Relaxed structures from a DFT study of randomly placed Si atoms on Ta sites in TaN (Fm-3m); 12.0 per 100 lattice sites, or 24% of the Ta sites

They can include metastable forms, forms that only their symmetry keeps from distorting, and reference structures, such as a clean host or a free molecule. Many lattices were held, and may come from another functional. Learned potentials proposed many of the starting structures, and made any amorphous part.

A periodic cell (104 N, 25 Si and 79 Ta atoms), relaxed in PBEsol with the lattice free:
208
Lattice="10.8313 6.4719 0.0367 -6.5419 8.6651 -6.5319 -4.2967 6.4746 10.7913" pbc="T T T"
N -4.81 6.483 -4.728
Ta -4.234 8.595 -4.368
N -4.368 10.697 -4.366
N 2.839 12.868 -4.377
Ta 2.092 15 -4.419
Ta 0.055 8.621 -4.282
Ta -2.156 10.776 -4.347
Ta 2.145 10.819 -4.291
Ta 0.049 12.918 -4.317
Si 4.441 13.374 -4.05
N 4.351 15.161 -4.121
N -2.122 8.669 -3.9
N -0.028 10.766 -3.931
Ta -4.286 6.506 -2.351
Ta -2.304 4.203 -2.263
Ta -2.256 12.825 -2.29
Ta 2.141 12.945 -2.282
N 4.371 13.26 -2.276
N -0.136 4.249 -2.157
N -2.125 6.764 -2.179
N 4.328 8.675 -2.153
Ta 6.616 8.709 -2.202
N -2.037 10.592 -2.16
N -6.538 10.66 -2.216
Ta -4.331 10.97 -2.244
N -4.453 13.517 -2.15
Ta 0.069 15.075 -2.236
N 2.497 15.149 -2.218
Ta 1.996 17.294 -2.18
Ta 2.056 8.572 -2.081
Si -1.961 8.688 -2.073
Si -6.475 8.812 -2.136
N -4.559 8.758 -2.13
Si -0.04 10.779 -2.07
N 1.855 10.766 -2.135
Ta 0.008 6.472 -1.996
N -0.161 8.848 -2.049
N 6.358 10.82 -2.039
Ta 4.247 10.907 -2.028
N -0.081 12.675 -2.036
N 2.743 6.449 -1.89
N -6.412 13.059 -0.633
Si 4.435 8.425 -0.298
N -2.507 8.692 -0.311
N 8.21 6.452 -0.191
N -4.454 6.807 -0.188
Si -4.387 8.719 -0.23
N -0.052 10.947 -0.159
Si -4.43 13.399 -0.244
N 4.416 15.19 -0.169
N -0.064 2.21 -0.081
N -2.369 4.318 -0.108
Ta -0.183 4.35 -0.059
Si 6.344 6.47 -0.062
N -4.419 10.617 -0.111
Si 0.111 12.773 -0.113
N 1.904 12.893 -0.054
N -2.577 13.083 -0.135
N -0.142 14.537 -0.141
Ta 1.963 15.154 -0.111
Ta -2.141 15.256 -0.066
Ta -0.036 17.283 -0.069
Ta 2.069 2.405 0.048
N 2.803 4.538 0.004
N 6.246 4.588 -0.029
Si 2.575 6.39 0.006
Ta -2.242 6.5 -0.05
N 6.316 8.385 -0.01
N 4.353 10.128 -0.003
Ta 2.272 10.694 0.025
Ta -2.3 10.889 -0.028
Ta -6.556 10.999 -0.043
Ta 4.218 12.948 -0.015
N 2.139 17.311 -0.032
N 0.819 6.32 0.098
Ta 10.764 6.534 0.138
Ta 0.198 8.44 0.075
N 2.464 8.352 0.061
Ta 8.585 8.641 0.119
Ta 6.302 10.997 0.077
N -4.443 15.148 0.076
Si 4.511 4.172 0.223
N 4.422 6.689 0.185
N -4.532 12.971 1.485
Si -0.361 6.3 1.606
N -4.276 8.745 1.688
N -0.15 12.836 1.803
N 6.348 6.494 1.934
N 4.467 4.527 1.991
Ta -4.388 6.595 2.026
Ta -2.094 8.615 2.03
Ta 4.321 10.821 2.028
Ta -0.076 15.114 1.993
N 2.243 15.052 2.023
Ta 0.061 2.334 2.141
Ta -2.149 4.204 2.063
N 2.652 6.454 2.104
Si 4.507 6.626 2.057
Ta -0.026 10.633 2.104
N -6.629 10.836 2.123
Ta -4.401 10.901 2.074
N -2.218 10.876 2.135
Ta -2.369 13.026 2.081
N -2.261 15.515 2.093
Ta 2.011 17.141 2.095
N -0.174 17.442 2.134
Ta 2.295 4.235 2.167
N 0.151 7.84 2.218
N 8.776 8.493 2.244
Ta 2.151 8.684 2.202
N 2.159 10.861 2.177
N -8.987 12.839 2.248
Ta -6.544 12.997 2.199
Ta 2.029 13.014 2.164
N 4.229 12.973 2.215
Ta -4.379 15.022 2.244
Ta 4.452 15.135 2.181
Si -1.971 17.376 2.158
Si -0.036 19.508 2.162
N 4.392 8.514 2.283
Ta 6.586 8.655 2.31
N 6.508 10.859 2.344
N -2.181 6.425 2.414
N -6.501 15.455 2.378
N 0.064 4.622 2.498
Si 2.667 6.457 3.862
N 4.411 6.398 4.031
Ta -0.048 13.106 4.023
N -2.129 17.283 4.008
N 0.028 19.385 4.025
Ta -4.408 8.593 4.127
Si 6.613 11.024 4.144
Si -8.984 12.793 4.123
N -8.692 15.284 4.119
N -6.397 17.558 4.127
Si 0.273 4.929 4.227
N -4.252 6.336 4.244
N -2.216 8.347 4.233
Ta -0.005 8.604 4.204
N 0.053 10.986 4.201
N -7.201 13.049 4.224
Ta 2.013 15.086 4.233
N -2.347 4.467 4.305
Si -2.129 6.435 4.268
N 2.107 8.009 4.303
Ta -2.076 10.63 4.289
Ta 2.185 10.672 4.347
N -4.26 10.765 4.303
N 4.467 10.844 4.264
Ta -6.464 10.978 4.298
Ta -4.372 12.976 4.311
Ta -2.045 15.097 4.266
N 4.201 15.237 4.321
Ta -0.026 17.041 4.329
N 2.133 17.398 4.305
Ta 4.376 8.683 4.435
N 6.469 9.294 4.435
N -2.189 12.84 4.443
N 2.099 12.864 4.358
Ta 4.31 12.992 4.42
N -4.253 15.209 4.373
Ta -2.159 19.48 4.385
N -0.302 6.516 4.488
Ta -6.484 15.099 4.483
Ta -4.218 17.352 4.484
N -0.021 14.99 4.928
N -2.338 6.435 6.042
N -4.369 8.684 6.321
Ta -0.022 10.603 6.277
Ta 2.211 8.618 6.401
N -6.439 10.746 6.386
Ta -6.616 12.987 6.384
Ta -4.465 6.524 6.47
Ta -2.097 8.543 6.544
Ta -4.251 10.848 6.494
N -2.115 10.751 6.481
N 2.106 10.832 6.509
Ta 4.303 10.904 6.506
N -4.455 12.971 6.501
Ta 2.327 12.989 6.474
Ta 4.27 14.991 6.514
N 1.958 15.119 6.469
Ta 2.159 17.311 6.542
Ta -2.031 4.347 6.586
N -1.95 15.084 6.559
N 0.01 16.94 6.594
Ta -0.236 6.503 6.657
Ta -2.281 12.928 6.692
N 0.019 13.039 6.697
Si -0.007 15.053 6.7
N 6.538 10.796 6.842
N 4.321 8.744 6.863
N 0.099 8.629 6.971
N 4.27 12.889 7.239
Si 0.124 12.576 8.412
Ta -4.053 8.537 8.56
Ta 2.358 10.734 8.624
N 0.1 10.791 8.566
N 4.512 10.625 8.724
Ta -2.198 10.794 8.675
N 4.55 14.941 8.744
Si -1.871 6.865 8.769
N -1.698 8.737 8.764
Si 0.176 8.716 8.792
N 2.042 8.651 8.753
N 6.276 12.731 8.801
N 1.845 12.925 8.806
Si 4.563 13.148 8.924

A periodic cell (104 N, 25 Si and 79 Ta atoms), relaxed in PBEsol with the lattice free:
208
Lattice="-10.8135 0.1209 -6.5291 -4.3898 8.5589 8.6537 4.276 8.632 -8.7839" pbc="T T T"
Si -4.454 8.619 -13.348
N -6.281 8.536 -13.198
N -6.599 6.604 -11.227
Si -4.175 10.559 -11.21
Ta -2.057 8.676 -11.112
Ta -4.408 6.454 -10.959
Ta -8.703 10.87 -10.979
N 0.014 8.715 -10.874
N -5.869 10.831 -10.886
Ta -6.584 8.765 -10.835
N -4.234 8.782 -10.759
Si -2.417 6.239 -9.015
N -8.73 6.51 -8.884
Ta -6.611 10.824 -8.87
Ta -8.797 12.978 -8.931
Ta -6.54 6.617 -8.796
Ta -8.583 8.678 -8.777
N -5.921 8.745 -8.796
Si -4.107 8.876 -8.831
N -2.172 9.044 -8.82
N -4.052 10.792 -8.757
Ta -8.603 4.368 -8.691
N -6.248 4.377 -8.692
N -4.021 6.88 -8.715
Ta -0.01 8.621 -8.708
N -8.765 10.833 -8.749
Si -2.161 10.897 -8.744
N -0.782 6.595 -8.629
N 2.63 8.532 -8.64
N -6.661 13.036 -8.54
Si -4.144 6.92 -6.884
N -4.256 8.72 -6.863
N -1.987 10.931 -6.831
Ta -10.64 4.192 -6.659
N -5.859 6.57 -6.675
Ta -6.556 8.667 -6.691
N 0.031 9.25 -6.679
Si 0.031 11.047 -6.707
N -6.555 11.072 -6.669
N 1.959 11.132 -6.689
Si -6.737 13.048 -6.674
N -4.865 13.045 -6.703
N -4.365 4.359 -6.633
Ta -6.683 4.518 -6.572
Ta -8.801 6.41 -6.629
Ta -0.136 6.502 -6.605
N 2.611 6.536 -6.642
N -8.948 8.513 -6.63
Ta 2.032 8.574 -6.584
Ta -8.639 10.587 -6.615
Ta -4.348 10.986 -6.6
Ta -2.365 13.043 -6.592
N -8.696 13.089 -6.631
Si -8.803 15.032 -6.631
N -6.93 14.989 -6.614
N -10.806 15.118 -6.638
Si -10.783 17.193 -6.59
Ta -8.613 2.261 -6.498
Ta -2.149 4.232 -6.487
Ta -2.057 8.825 -6.544
N -10.721 1.889 -6.354
N -6.408 2.321 -6.447
N -2.451 6.553 -6.352
N -10.897 6.431 -5.916
N -8.659 4.263 -5.76
N 0.003 10.911 -4.824
N -6.648 12.983 -4.798
Si -4.439 4.639 -4.732
Ta -11.021 10.984 -4.657
Ta 1.976 6.395 -4.571
Ta -6.636 6.639 -4.58
N -5.928 8.638 -4.609
Ta -0.177 8.696 -4.582
N -8.954 15.197 -4.624
N -0.501 6.54 -4.473
Si -2.467 6.554 -4.472
Ta -8.646 8.666 -4.476
N -4.329 10.646 -4.469
N -8.847 10.821 -4.499
Ta -6.573 10.81 -4.515
Ta -2.116 10.792 -4.471
Ta -4.423 12.953 -4.533
N -10.889 13.27 -4.466
Ta -6.338 2.139 -4.351
Ta -0.14 4.38 -4.398
N -6.246 4.467 -4.424
N -2.43 4.652 -4.411
N -4.358 6.388 -4.388
N -2.524 8.498 -4.45
N 1.989 8.545 -4.399
Ta -0.03 13.048 -4.413
Ta -6.481 15.13 -4.405
Si -10.817 15.191 -4.418
N -4.3 2.922 -4.315
N -10.92 4.302 -4.314
N -8.858 6.453 -4.309
Ta -8.752 12.952 -4.318
N -4.289 15.09 -4.28
N -8.66 1.835 -4.248
Si -9.143 4.719 -4.184
Si -11.107 6.749 -4.169
N -10.91 8.569 -4.204
Si -4.252 8.852 -4.223
N -2.238 12.951 -4.157
Ta -10.934 2.102 -4.143
N -2.352 6.588 -2.664
N -8.693 4.351 -2.523
N -4.396 8.665 -2.453
Ta -6.628 8.779 -2.532
Si -11.133 9.019 -2.452
Ta -0.155 10.753 -2.465
Ta -0.125 6.38 -2.359
N -10.889 6.478 -2.404
N -6.583 6.662 -2.382
N -12.947 8.857 -2.366
N -10.987 10.797 -2.392
Ta -8.666 10.889 -2.359
Ta -4.295 2.2 -2.294
N 0.071 4.19 -2.287
Ta -2.13 4.449 -2.27
N 0.021 8.58 -2.333
N -8.836 8.717 -2.282
Ta -4.555 10.887 -2.316
N -2.319 11.05 -2.281
Ta -6.613 12.863 -2.333
Ta -10.771 13.035 -2.266
N -4.153 13.012 -2.298
Si -2.242 12.981 -2.28
N -2.126 2.232 -2.172
Ta -6.516 4.485 -2.198
Ta -2.207 8.645 -2.179
N -0.293 13.085 -2.224
N -2.139 14.954 -2.213
Ta 0.105 2.047 -2.092
N -6.666 2.242 -2.109
Ta -10.91 4.221 -2.075
Ta -4.486 6.416 -2.108
Ta -8.715 6.555 -2.078
N -6.588 15.08 -2.111
Ta -4.373 15.134 -2.035
Si -0.127 15.057 -2.032
N -4.287 4.294 -1.796
N -6.66 10.812 -1.675
N -8.692 12.972 -1.662
N -10.917 8.709 -0.76
N -13.015 10.838 -0.59
N -2.282 12.878 -0.397
Si -1.645 6.059 -0.259
N -0.004 10.627 -0.307
Ta -6.583 6.431 -0.177
Ta -4.219 8.429 -0.202
Ta -0.268 8.482 -0.216
Ta -10.959 6.636 -0.074
N -2.254 7.697 -0.116
Ta -8.92 8.636 -0.088
N -6.567 8.644 -0.071
Si -6.298 10.371 -0.079
N -4.53 10.725 -0.076
Ta -2.262 10.677 -0.116
Ta -4.419 13.062 -0.089
Ta -2.039 2.058 -0.023
N -4.364 2.336 0.05
N -6.333 4.135 -0.015
Ta -8.681 4.403 -0.036
Ta -12.974 8.712 -0.023
N -8.827 10.853 0.002
Ta -0.159 12.731 -0.036
N -6.823 13.072 -0.035
Ta -2.352 15.032 -0.012
Si -4.327 4.336 0.05
N -4.47 6.18 0.084
N -8.793 6.542 0.119
Ta -11.002 10.711 0.084
Si -8.723 12.624 0.105
N -2.27 4.394 0.244
N -13.255 6.481 0.308
N -6.644 10.767 1.539
Ta -2.304 8.614 1.887
N -4.376 4.247 1.993
N -6.617 6.582 2.031
N -4.407 8.603 1.99
Ta -2.263 12.945 1.993
Si -2.029 4.361 2.115
Ta -10.82 8.624 2.117
N -8.636 8.616 2.099
N -4.427 12.91 2.076
Ta -4.578 10.74 2.213
N -2.105 6.287 2.282
Ta -4.367 6.448 2.254
Ta -8.809 6.489 2.258
N -13.18 8.436 2.255
Ta -6.509 8.711 2.316
Ta -8.647 10.709 2.32
N -2.354 10.741 2.346
N -2.193 4.299 3.938
Ta -6.396 6.426 4.238
Ta -4.352 8.482 4.217
Si -2.338 10.816 4.17
N -2.252 12.687 4.171
N -11.363 8.541 4.269
Ta -8.659 8.632 4.348
N -4.194 10.691 4.325
Ta -6.619 10.805 4.347
Ta -2.327 6.393 4.446
N -6.51 8.604 4.507
N -4.402 6.497 4.983
Ta -6.549 8.633 6.702
N -4.352 8.332 6.859

A periodic cell (104 N, 25 Si and 79 Ta atoms), relaxed in PBEsol with the lattice free:
208
Lattice="-0.004 -8.6361 8.6754 -4.3356 8.6731 8.7145 -12.9971 -2.1694 -2.1734" pbc="T T T"
Ta -12.939 -4.274 -0.031
N -13.145 -2.04 0.041
N -6.549 -0.286 0.019
N -8.553 -2.096 0.057
Ta -4.41 -0.135 0.128
Ta -10.969 -2.259 0.183
Ta -13.073 0.158 0.231
Si -8.513 -2.488 1.834
N -6.76 -2.259 2.02
N -13.136 -4.296 2.098
Ta -10.993 -4.217 2.117
Ta -4.323 -2.116 2.106
N -8.673 0.013 2.09
Ta -2.353 -0.036 2.136
N -6.96 2.122 2.148
N -10.169 -2.159 2.21
Ta -13.019 -2.11 2.198
Ta -10.916 -0.137 2.19
Ta -6.434 -0.054 2.189
N -4.45 0.778 2.151
N -10.363 2.096 2.191
N -8.644 -4.235 2.328
N -2.153 -2.24 2.253
Ta -13.002 2.237 2.315
N -13.109 0.067 2.363
Si -8.666 1.723 2.461
Ta -10.967 -6.507 4.231
N -8.749 -6.362 4.214
Ta -13.004 -4.469 4.225
Ta -4.422 -4.481 4.163
Ta -10.983 -2.19 4.214
Ta -4.371 -0.008 4.157
N -2.2 -4.358 4.267
N -10.829 -4.335 4.315
N -4.339 -2.284 4.34
Ta -6.444 -2.177 4.303
N -2.237 0.138 4.332
N -8.721 1.598 4.251
Ta -10.835 2.162 4.344
Ta -6.623 2.297 4.295
Ta -2.24 2.383 4.334
Ta -13.014 -8.59 4.351
N -6.556 -4.375 4.35
N -13.159 -2.327 4.379
Ta -15.212 2.199 4.437
Ta -12.864 4.279 4.401
Ta -2.26 -2.121 4.47
N -8.702 -1.954 4.465
Ta -13.077 -0.158 4.475
N -6.758 0.02 4.543
N -10.752 -0.049 4.582
N -4.425 2.157 4.616
Ta -8.679 -4.153 4.655
Si -8.78 -0.177 4.668
N -12.99 2.095 4.654
N -13.016 -6.461 4.931
Si -6.36 0.032 6.32
Ta -8.746 2.327 6.321
Ta -2.034 -4.4 6.422
N -6.534 -1.832 6.42
N -4.562 0.222 6.364
Ta -10.773 4.329 6.37
Ta -6.581 -8.608 6.474
N -9.363 -8.483 6.48
Si -12.567 -6.684 6.545
N -2.355 -6.662 6.517
N -10.871 -6.368 6.516
Ta -8.707 -6.389 6.497
N -13.112 -4.316 6.532
Ta -4.361 -2.047 6.537
N -8.958 0.023 6.494
Si -12.839 1.953 6.53
Si -4.439 2.15 6.46
N -2.4 2.147 6.521
N -14.646 2.223 6.529
N -6.427 2.203 6.488
N -4.343 4.048 6.462
N -8.602 4.431 6.508
Ta -6.44 4.515 6.546
N -12.646 -8.482 6.59
Si -4.211 -6.706 6.583
N -6.055 -6.409 6.559
N -7.834 -4.311 6.584
N -4.389 -4.296 6.634
Ta -10.827 -4.188 6.57
Ta -13.09 -2.099 6.556
Ta -2.308 -0.083 6.643
Ta -15.24 0.122 6.552
N -12.699 0.136 6.582
N -10.94 1.977 6.58
Ta -15.208 4.37 6.572
N -12.98 4.406 6.6
Ta -4.35 6.445 6.571
Ta -8.675 6.516 6.643
Ta -8.652 -2.269 6.657
Si -10.816 -0.055 6.671
N -10.901 6.492 6.747
N -15.2 6.677 6.745
Si -6.138 -4.654 6.802
N -2.162 -2.278 6.794
Si -10.973 -8.88 6.899
N -10.876 -1.926 6.952
N -6.596 0.085 8.067
N -13.05 -6.446 8.151
N -4.371 2.118 8.288
Si -12.878 4.052 8.319
N -2.246 -8.606 8.418
Si -15.536 -2.529 8.405
N -12.902 2.267 8.399
Ta -8.619 -8.518 8.532
N -4.223 -6.361 8.548
Ta -4.428 -0.147 8.536
N -8.578 2.242 8.513
Ta -1.92 -6.465 8.615
N -6.176 -4.387 8.607
Ta -8.69 -4.268 8.563
Si -4.246 -4.211 8.592
N -2.372 -4.205 8.636
Si -1.896 -2.425 8.553
Ta -6.539 -2.044 8.638
N -15.147 -0.864 8.639
N -10.844 -0.028 8.627
Ta -15.188 2.277 8.64
Ta -4.288 4.415 8.629
Si -11.049 6.455 8.591
N -10.889 -8.585 8.651
Ta -0.085 -8.521 8.687
Ta -6.64 -6.621 8.683
N -8.784 -6.393 8.703
N -4.384 -2.407 8.716
Ta -13.192 -0.018 8.677
N -6.432 4.274 8.697
N -14.534 4.409 8.75
Ta -8.6 4.42 8.685
N -11.155 4.456 8.664
N -9.277 6.436 8.735
Ta -6.655 6.511 8.701
N -4.504 6.614 8.732
Ta -10.93 -6.362 8.822
Ta -12.941 -4.413 8.779
N -10.812 -3.982 8.812
Ta -8.589 0.092 8.765
Ta -6.454 2.094 8.797
Ta -10.714 2.169 8.816
N -12.745 -2.136 8.937
Si -10.87 -2.076 8.854
N -8.924 -2.095 8.897
N -2.231 -0.646 8.861
N -15.146 -4.144 9.066
Si -4.051 -6.242 10.366
N -4.258 -4.515 10.489
Si -13.308 -2.105 10.715
Ta -15.198 0.124 10.654
Ta -8.605 2.208 10.723
N -2.303 -6.428 10.792
N -8.688 -4.019 10.826
N -6.761 -2.189 10.801
N -10.676 -2.082 10.846
N -8.666 -0.35 10.847
N -4.268 -0.247 10.816
Ta -6.41 0.026 10.814
N -5.572 2.123 10.785
N -11.542 2.194 10.808
N -14.717 2.256 10.794
Si -3.781 2.489 10.805
Ta -6.491 4.117 10.843
N -8.59 4.406 10.805
Ta -6.489 -4.364 10.893
Si -15.144 -4.157 10.941
N -13.092 -3.959 10.916
Si -8.698 -2.182 10.87
N -13.006 -0.299 10.869
Ta -10.791 0.218 10.859
Ta -10.704 4.2 10.892
N -4.416 4.46 10.879
N -15.107 -6.049 10.958
Ta -10.842 -4.417 10.978
Ta -2.089 -4.219 10.976
Ta -4.472 -2.372 10.964
N -15.096 -2.216 10.987
Si -13.109 2.686 11.21
Si -11.127 -1.986 12.581
N -15.096 -4.254 12.831
N -8.573 -2.104 12.845
Ta -6.47 2.094 12.843
N -12.901 -2.095 12.855
N -15.196 0.048 12.885
Ta -8.629 0.099 12.916
Ta -8.71 -4.259 12.997
Ta -4.293 -4.304 12.998
N -10.775 -3.62 13.019
Ta -6.417 -2.043 12.966
N -10.797 -0.308 12.997
Ta -4.473 -0.017 13
Ta -10.82 2.125 13.034
N -6.527 -4.192 13.068
N -4.013 -2.101 13.092
N -4.351 2.107 13.066
Ta -4.352 4.313 13.082
Ta -15.178 -2.114 13.201
Ta -13.045 0.065 13.159
N -6.566 0.063 13.507
N -8.597 2.187 13.501
Ta -13.037 -1.935 15.125
N -6.523 -1.827 15.2
N -4.551 0.017 15.208
Si -6.491 0.048 15.293
N -8.637 0.129 15.294
